Relaxed structures from a DFT study of CO2 adsorbed on Ru(0001), with a full layer of H in fcc hollows

They can include metastable forms and reference structures, such as a clean host or a free molecule. Learned potentials proposed many of the starting structures, and made any amorphous part.

A slab (CH16O2Ru64), relaxed in r2SCAN+rVV10 with the first 32 atoms held:
83
Lattice="10.788 0 0 -5.394 9.3427 0 0 0 24" pbc="T T F"
Ru 0 1.557 5
Ru 2.697 1.557 5
Ru 5.394 1.557 5
Ru 8.091 1.557 5
Ru -1.349 3.893 5
Ru 1.349 3.893 5
Ru 4.045 3.893 5
Ru 6.743 3.893 5
Ru -2.697 6.229 5
Ru 0 6.229 5
Ru 2.697 6.229 5
Ru 5.394 6.229 5
Ru -4.045 8.564 5
Ru -1.349 8.564 5
Ru 1.349 8.564 5
Ru 4.045 8.564 5
Ru 1.349 0.779 7.126
Ru 4.045 0.779 7.126
Ru 6.743 0.779 7.126
Ru 9.44 0.779 7.126
Ru 0 3.114 7.126
Ru 2.697 3.114 7.126
Ru 5.394 3.114 7.126
Ru 8.091 3.114 7.126
Ru -1.349 5.45 7.126
Ru 1.349 5.45 7.126
Ru 4.045 5.45 7.126
Ru 6.743 5.45 7.126
Ru -2.697 7.786 7.126
Ru 0 7.786 7.126
Ru 2.697 7.786 7.126
Ru 5.394 7.786 7.126
Ru 0.005 1.555 9.233
Ru 2.702 1.554 9.232
Ru 5.399 1.554 9.232
Ru 8.096 1.554 9.232
Ru -1.343 3.89 9.232
Ru 1.354 3.89 9.233
Ru 4.051 3.89 9.232
Ru 6.748 3.89 9.232
Ru -2.692 6.226 9.232
Ru 0.005 6.226 9.232
Ru 2.702 6.226 9.233
Ru 5.399 6.226 9.232
Ru -4.04 8.561 9.232
Ru -1.343 8.562 9.232
Ru 1.353 8.562 9.231
Ru 4.051 8.562 9.233
Ru 1.356 0.774 11.338
Ru 4.053 0.774 11.338
Ru 6.75 0.774 11.337
Ru 9.448 0.774 11.338
Ru 0.008 3.11 11.337
Ru 2.705 3.11 11.337
Ru 5.402 3.109 11.336
Ru 8.099 3.11 11.337
Ru -1.34 5.446 11.337
Ru 1.357 5.445 11.338
Ru 4.052 5.444 11.336
Ru 6.751 5.445 11.338
Ru -2.688 7.782 11.336
Ru 0.008 7.782 11.337
Ru 2.703 7.782 11.337
Ru 5.402 7.783 11.336
H -1.339 2.33 12.373
H 1.359 2.33 12.373
H 4.056 2.332 12.374
H 6.753 2.329 12.373
H -2.689 4.667 12.374
H 0.01 4.666 12.373
H 2.704 4.663 12.373
H 5.413 4.664 12.368
H -4.029 6.995 12.368
H -1.337 7.002 12.373
H 1.36 7.002 12.374
H 4.048 7.006 12.364
H -5.383 9.341 12.373
H -2.688 9.336 12.374
H 0.01 9.337 12.373
H 2.708 9.335 12.374
O 4.429 5.47 15.01
C 4.996 6.483 15.006
O 5.562 7.497 15.006

A slab (CH16O2Ru64), relaxed in r2SCAN+rVV10 with the first 32 atoms held:
83
Lattice="10.788 0 0 -5.394 9.3427 0 0 0 24" pbc="T T F"
Ru 0 1.557 5
Ru 2.697 1.557 5
Ru 5.394 1.557 5
Ru 8.091 1.557 5
Ru -1.349 3.893 5
Ru 1.349 3.893 5
Ru 4.045 3.893 5
Ru 6.743 3.893 5
Ru -2.697 6.229 5
Ru 0 6.229 5
Ru 2.697 6.229 5
Ru 5.394 6.229 5
Ru -4.045 8.564 5
Ru -1.349 8.564 5
Ru 1.349 8.564 5
Ru 4.045 8.564 5
Ru 1.349 0.779 7.126
Ru 4.045 0.779 7.126
Ru 6.743 0.779 7.126
Ru 9.44 0.779 7.126
Ru 0 3.114 7.126
Ru 2.697 3.114 7.126
Ru 5.394 3.114 7.126
Ru 8.091 3.114 7.126
Ru -1.349 5.45 7.126
Ru 1.349 5.45 7.126
Ru 4.045 5.45 7.126
Ru 6.743 5.45 7.126
Ru -2.697 7.786 7.126
Ru 0 7.786 7.126
Ru 2.697 7.786 7.126
Ru 5.394 7.786 7.126
Ru 0.005 1.554 9.232
Ru 2.702 1.555 9.233
Ru 5.399 1.554 9.232
Ru 8.096 1.554 9.232
Ru -1.344 3.89 9.231
Ru 1.353 3.89 9.232
Ru 4.05 3.89 9.232
Ru 6.747 3.89 9.233
Ru -2.692 6.226 9.232
Ru 0.005 6.226 9.232
Ru 2.702 6.226 9.233
Ru 5.399 6.226 9.231
Ru -4.04 8.562 9.232
Ru -1.344 8.562 9.232
Ru 1.353 8.562 9.232
Ru 4.05 8.561 9.233
Ru 1.355 0.773 11.336
Ru 4.053 0.774 11.338
Ru 6.75 0.774 11.337
Ru 9.447 0.774 11.338
Ru 0.005 3.111 11.336
Ru 2.705 3.111 11.336
Ru 5.402 3.111 11.337
Ru 8.098 3.11 11.336
Ru -1.341 5.446 11.337
Ru 1.356 5.446 11.337
Ru 4.053 5.446 11.337
Ru 6.75 5.446 11.337
Ru -2.69 7.781 11.336
Ru 0.008 7.781 11.337
Ru 2.704 7.781 11.337
Ru 5.402 7.781 11.337
H -1.338 2.331 12.373
H 1.351 2.332 12.363
H 4.058 2.327 12.373
H 6.753 2.331 12.373
H -2.688 4.666 12.372
H 0.011 4.664 12.374
H 2.708 4.671 12.37
H 5.403 4.665 12.373
H -4.036 7.002 12.374
H -1.339 7.001 12.373
H 1.358 7.001 12.373
H 4.056 7.001 12.372
H -5.385 9.335 12.374
H -2.683 9.334 12.367
H 0.009 9.337 12.374
H 2.707 9.337 12.373
O 2.07 0.908 15.046
C 2.289 2.048 15.027
O 2.507 3.188 15.012

A slab (CH16O2Ru64), relaxed in r2SCAN+rVV10 with the first 32 atoms held:
83
Lattice="10.788 0 0 -5.394 9.3427 0 0 0 24" pbc="T T F"
Ru 0 1.557 5
Ru 2.697 1.557 5
Ru 5.394 1.557 5
Ru 8.091 1.557 5
Ru -1.349 3.893 5
Ru 1.349 3.893 5
Ru 4.045 3.893 5
Ru 6.743 3.893 5
Ru -2.697 6.229 5
Ru 0 6.229 5
Ru 2.697 6.229 5
Ru 5.394 6.229 5
Ru -4.045 8.564 5
Ru -1.349 8.564 5
Ru 1.349 8.564 5
Ru 4.045 8.564 5
Ru 1.349 0.779 7.126
Ru 4.045 0.779 7.126
Ru 6.743 0.779 7.126
Ru 9.44 0.779 7.126
Ru 0 3.114 7.126
Ru 2.697 3.114 7.126
Ru 5.394 3.114 7.126
Ru 8.091 3.114 7.126
Ru -1.349 5.45 7.126
Ru 1.349 5.45 7.126
Ru 4.045 5.45 7.126
Ru 6.743 5.45 7.126
Ru -2.697 7.786 7.126
Ru 0 7.786 7.126
Ru 2.697 7.786 7.126
Ru 5.394 7.786 7.126
Ru 0.005 1.554 9.232
Ru 2.702 1.555 9.233
Ru 5.399 1.554 9.232
Ru 8.096 1.555 9.232
Ru -1.343 3.89 9.232
Ru 1.354 3.89 9.232
Ru 4.051 3.89 9.232
Ru 6.748 3.89 9.232
Ru -2.692 6.226 9.233
Ru 0.005 6.226 9.232
Ru 2.702 6.226 9.232
Ru 5.399 6.226 9.232
Ru -4.04 8.562 9.232
Ru -1.343 8.562 9.233
Ru 1.354 8.562 9.233
Ru 4.05 8.561 9.232
Ru 1.357 0.774 11.336
Ru 4.053 0.775 11.338
Ru 6.75 0.774 11.337
Ru 9.447 0.775 11.335
Ru 0.008 3.111 11.338
Ru 2.705 3.11 11.336
Ru 5.401 3.11 11.337
Ru 8.098 3.11 11.337
Ru -1.341 5.445 11.337
Ru 1.357 5.446 11.337
Ru 4.053 5.446 11.337
Ru 6.75 5.446 11.337
Ru -2.689 7.782 11.338
Ru 0.008 7.781 11.337
Ru 2.704 7.782 11.337
Ru 5.402 7.78 11.337
H -1.337 2.334 12.371
H 1.361 2.336 12.365
H 4.055 2.33 12.374
H 6.754 2.33 12.374
H -2.688 4.665 12.373
H 0.011 4.664 12.374
H 2.707 4.666 12.373
H 5.404 4.665 12.373
H -4.036 7.001 12.374
H -1.339 7.001 12.373
H 1.359 7.001 12.373
H 4.057 7.003 12.374
H -5.382 9.331 12.366
H -2.686 9.337 12.374
H 0.01 9.337 12.373
H 2.702 9.334 12.369
O 9.395 0.69 15.001
C -0.317 1.125 15.017
O 0.759 1.56 15.038

A slab (CH16O2Ru64), relaxed in rev-vdW-DF2 with the first 32 atoms held:
83
Lattice="10.8452 0 0 -5.4226 9.3922 0 0 0 24.1272" pbc="T T F"
Ru 0 1.565 5.027
Ru 2.711 1.565 5.027
Ru 5.423 1.565 5.027
Ru 8.134 1.565 5.027
Ru -1.356 3.914 5.027
Ru 1.356 3.914 5.027
Ru 4.066 3.914 5.027
Ru 6.779 3.914 5.027
Ru -2.711 6.262 5.027
Ru 0 6.262 5.027
Ru 2.711 6.262 5.027
Ru 5.423 6.262 5.027
Ru -4.066 8.609 5.027
Ru -1.356 8.609 5.027
Ru 1.356 8.609 5.027
Ru 4.066 8.609 5.027
Ru 1.356 0.783 7.164
Ru 4.066 0.783 7.164
Ru 6.779 0.783 7.164
Ru 9.49 0.783 7.164
Ru 0 3.131 7.164
Ru 2.711 3.131 7.164
Ru 5.423 3.131 7.164
Ru 8.134 3.131 7.164
Ru -1.356 5.479 7.164
Ru 1.356 5.479 7.164
Ru 4.066 5.479 7.164
Ru 6.779 5.479 7.164
Ru -2.711 7.827 7.164
Ru 0 7.827 7.164
Ru 2.711 7.827 7.164
Ru 5.423 7.827 7.164
Ru 0.005 1.563 9.281
Ru 2.716 1.562 9.281
Ru 5.428 1.562 9.281
Ru 8.139 1.563 9.281
Ru -1.351 3.911 9.281
Ru 1.361 3.911 9.281
Ru 4.072 3.91 9.28
Ru 6.783 3.91 9.28
Ru -2.706 6.259 9.28
Ru 0.005 6.259 9.281
Ru 2.716 6.259 9.281
Ru 5.428 6.259 9.28
Ru -4.062 8.607 9.281
Ru -1.351 8.607 9.281
Ru 1.36 8.607 9.28
Ru 4.072 8.607 9.281
Ru 1.362 0.779 11.396
Ru 4.073 0.779 11.396
Ru 6.785 0.779 11.396
Ru 9.497 0.779 11.396
Ru 0.007 3.127 11.396
Ru 2.718 3.127 11.396
Ru 5.429 3.126 11.395
Ru 8.141 3.127 11.396
Ru -1.349 5.475 11.396
Ru 1.363 5.474 11.396
Ru 4.073 5.474 11.394
Ru 6.785 5.475 11.397
Ru -2.704 7.823 11.396
Ru 0.007 7.823 11.396
Ru 2.716 7.824 11.395
Ru 5.43 7.824 11.394
H -1.347 2.343 12.441
H 1.365 2.343 12.44
H 4.076 2.344 12.441
H 6.787 2.342 12.44
H -2.704 4.692 12.441
H 0.009 4.691 12.441
H 2.719 4.689 12.44
H 5.436 4.691 12.438
H -4.055 7.035 12.438
H -1.346 7.039 12.44
H 1.366 7.039 12.441
H 4.07 7.041 12.432
H -5.413 9.389 12.441
H -2.703 9.387 12.441
H 0.009 9.387 12.44
H 2.721 9.386 12.441
O 4.293 5.464 15.2
C 4.895 6.466 15.203
O 5.496 7.469 15.207

A slab (CH16O2Ru64), relaxed in vdW-DF2 with the first 32 atoms held:
83
Lattice="11.1785 0 0 -5.5893 9.6809 0 0 0 24.8688" pbc="T T F"
Ru 0 1.613 5.181
Ru 2.795 1.613 5.181
Ru 5.589 1.613 5.181
Ru 8.384 1.613 5.181
Ru -1.398 4.034 5.181
Ru 1.398 4.034 5.181
Ru 4.191 4.034 5.181
Ru 6.987 4.034 5.181
Ru -2.795 6.455 5.181
Ru 0 6.455 5.181
Ru 2.795 6.455 5.181
Ru 5.589 6.455 5.181
Ru -4.191 8.874 5.181
Ru -1.398 8.874 5.181
Ru 1.398 8.874 5.181
Ru 4.191 8.874 5.181
Ru 1.398 0.807 7.384
Ru 4.191 0.807 7.384
Ru 6.987 0.807 7.384
Ru 9.782 0.807 7.384
Ru 0 3.227 7.384
Ru 2.795 3.227 7.384
Ru 5.589 3.227 7.384
Ru 8.384 3.227 7.384
Ru -1.398 5.647 7.384
Ru 1.398 5.647 7.384
Ru 4.191 5.647 7.384
Ru 6.987 5.647 7.384
Ru -2.795 8.068 7.384
Ru 0 8.068 7.384
Ru 2.795 8.068 7.384
Ru 5.589 8.068 7.384
Ru 0.006 1.611 9.567
Ru 2.8 1.61 9.566
Ru 5.595 1.61 9.566
Ru 8.39 1.61 9.566
Ru -1.392 4.031 9.566
Ru 1.403 4.031 9.566
Ru 4.198 4.03 9.565
Ru 6.992 4.031 9.566
Ru -2.789 6.451 9.566
Ru 0.005 6.451 9.566
Ru 2.8 6.451 9.566
Ru 5.595 6.451 9.565
Ru -4.186 8.871 9.566
Ru -1.392 8.871 9.566
Ru 1.403 8.871 9.565
Ru 4.197 8.872 9.566
Ru 1.404 0.803 11.747
Ru 4.198 0.803 11.747
Ru 6.993 0.803 11.746
Ru 9.788 0.803 11.747
Ru 0.006 3.224 11.747
Ru 2.801 3.224 11.747
Ru 5.595 3.223 11.746
Ru 8.39 3.223 11.746
Ru -1.391 5.644 11.746
Ru 1.404 5.643 11.747
Ru 4.198 5.642 11.743
Ru 6.993 5.644 11.748
Ru -2.788 8.064 11.746
Ru 0.007 8.064 11.746
Ru 2.799 8.065 11.746
Ru 5.597 8.066 11.743
H 0.007 -0.001 12.768
H -1.392 2.417 12.769
H 1.404 2.417 12.768
H 4.198 2.418 12.769
H 6.992 2.416 12.768
H -2.79 4.838 12.769
H 0.006 4.838 12.769
H 2.798 4.835 12.767
H 5.599 4.838 12.768
H -4.184 7.253 12.767
H -1.39 7.258 12.768
H 1.406 7.258 12.77
H 4.193 7.26 12.758
H -2.789 9.677 12.769
H 0.006 9.678 12.768
H 2.802 9.675 12.77
O 4.259 5.84 15.591
C 4.898 6.823 15.588
O 5.537 7.805 15.585
